Relaxed surfaces of Ga2O3 (P-3m1)

Miller indices refer to the conventional cell with roughly a = 3.1 Å, c = 13.6 Å. A slab's termination, or an adsorbate's site, needn't be the most stable one. Unless it was free, the lattice is the bulk crystal's, which may come from another functional.

A (0001) slab (4 Ga and 6 O atoms), relaxed in r2SCAN+rVV10:
10
Lattice="3.0412 0 0 -1.5206 2.6338 0 0 0 25.422" pbc="T T F"
O 0 1.756 6.951
Ga 1.521 0.878 7.623
O 1.521 0.878 9.4
Ga 0 0 10.691
O 0 1.756 11.391
O 1.521 0.878 14.031
Ga 0 0 14.731
O 0 1.756 16.022
Ga 0 1.756 17.799
O 1.521 0.878 18.471

A (0001) slab (4 Ga and 6 O atoms), relaxed in r2SCAN+rVV10:
10
Lattice="3.0412 0 0 -1.5206 2.6338 0 0 0 25.1585" pbc="T T F"
O 1.521 0.878 6.961
Ga 0 0 7.661
O 0 1.756 8.955
Ga 0 1.756 10.731
O 1.521 0.878 11.391
O 0 1.756 13.768
Ga 1.521 0.878 14.427
O 1.521 0.878 16.204
Ga 0 0 17.497
O 0 1.756 18.198

A (0001) slab (8 Ga and 12 O atoms), relaxed in r2SCAN+rVV10 with the first 10 atoms held:
20
Lattice="3.0412 0 0 -1.5206 2.6338 0 0 0 39.0071" pbc="T T F"
O 0 1.756 13.763
Ga 1.521 0.878 14.421
O 1.521 0.878 16.198
Ga 0 0 17.489
O 0 1.756 18.188
O 1.521 0.878 20.819
Ga 0 0 21.518
O 0 1.756 22.809
Ga 0 1.756 24.586
O 1.521 0.878 25.245
O 1.521 0.878 6.961
Ga 0 0 7.661
O 0 1.756 8.955
Ga 0 1.756 10.731
O 1.521 0.878 11.391
O 0 1.756 27.616
Ga 1.521 0.878 28.276
O 1.521 0.878 30.052
Ga 0 0 31.346
O 0 1.756 32.046
